Relaxed crystal structures

CeNBr (P4/nmm), relaxed in HSE06+D3:
{"group": "P4/nmm", "origin": 2, "cell": {"a": 3.898, "c": 7.529}, "sites": [["Ce", "2c", 0.25, 0.25, 0.1479], ["N", "2a", 0.75, 0.25, 0], ["Br", "2c", 0.25, 0.25, 0.6401]]}
